Relaxed structures: ZnO/Mg0.125Zn0.875O on GaN(0001)

Each layer is strained to the substrate's lattice, and an alloy is one quasirandom cell.

A superlattice of the two layers (Mg3O48Zn45), relaxed in r2SCAN:
96
Lattice="6.364 0 0 -3.182 5.5114 0 0 0 31.7118" pbc="T T T"
O 3.182 1.836 0.65
O 0 1.837 0.654
O -1.591 4.592 0.652
O 1.59 4.592 0.652
Zn 1.592 0.918 1.333
Zn 4.772 0.918 1.333
Zn 0 3.674 1.335
Zn 3.182 3.672 1.332
O 1.591 0.917 3.296
O 4.773 0.917 3.296
O 0 3.673 3.297
O 3.182 3.673 3.295
Zn 0 1.836 3.975
Zn 3.182 1.836 3.975
Zn -1.591 4.592 3.975
Zn 1.591 4.592 3.975
O 0 1.836 5.939
O 3.182 1.836 5.939
O -1.591 4.592 5.939
O 1.591 4.592 5.939
Zn 1.591 0.918 6.622
Zn 4.773 0.918 6.622
Zn 0 3.674 6.621
Zn 3.182 3.673 6.622
O 1.591 0.918 8.587
O 4.773 0.918 8.587
O 0 3.674 8.586
O 3.182 3.674 8.587
Zn 0 1.837 9.27
Zn 3.182 1.837 9.269
Zn -1.591 4.592 9.27
Zn 1.591 4.592 9.27
O 0 1.838 11.233
O 3.182 1.837 11.232
O -1.591 4.592 11.233
O 1.591 4.592 11.233
Zn 1.591 0.919 11.911
Zn 4.773 0.919 11.911
Zn 0 3.674 11.916
Zn 3.182 3.674 11.913
O 1.591 0.92 13.874
O 4.773 0.92 13.874
O 0 3.675 13.881
O 3.182 3.675 13.877
Zn 0 1.834 14.56
Zn 3.182 1.837 14.556
Zn -1.594 4.596 14.558
Zn 1.594 4.596 14.558
O 3.182 1.837 16.521
O 0 1.852 16.524
O -1.578 4.588 16.524
O 1.578 4.588 16.524
Zn 1.584 0.916 17.195
Zn 4.78 0.916 17.195
Mg 0 3.676 17.191
Zn 3.182 3.683 17.189
O 0 3.674 19.141
O 1.588 0.921 19.161
O 4.776 0.921 19.161
O 3.182 3.678 19.157
Zn 3.182 1.84 19.83
Zn -1.586 4.591 19.838
Zn 1.586 4.591 19.838
Zn 0 1.845 19.852
O 0 1.839 21.813
O 3.182 1.839 21.796
O -1.59 4.593 21.8
O 1.59 4.593 21.8
Zn 1.597 0.917 22.482
Zn 4.767 0.917 22.482
Zn 0 3.681 22.49
Zn 3.182 3.675 22.479
O 1.581 0.923 24.445
O 4.783 0.923 24.446
O 3.182 3.675 24.443
O 0 3.659 24.454
Mg 0 1.83 25.108
Zn 3.182 1.83 25.116
Zn -1.587 4.597 25.122
Zn 1.587 4.597 25.122
O 3.182 1.838 27.081
O 0 1.859 27.058
O -1.578 4.589 27.087
O 1.578 4.589 27.087
Zn 1.576 0.922 27.75
Zn 4.788 0.922 27.75
Zn 3.182 3.683 27.75
Mg 0 3.673 27.754
O 1.589 0.919 29.716
O 4.775 0.919 29.716
O 0 3.674 29.703
O 3.182 3.675 29.718
Zn 0 1.843 30.404
Zn 3.182 1.836 30.395
Zn -1.587 4.591 30.401
Zn 1.587 4.591 30.401
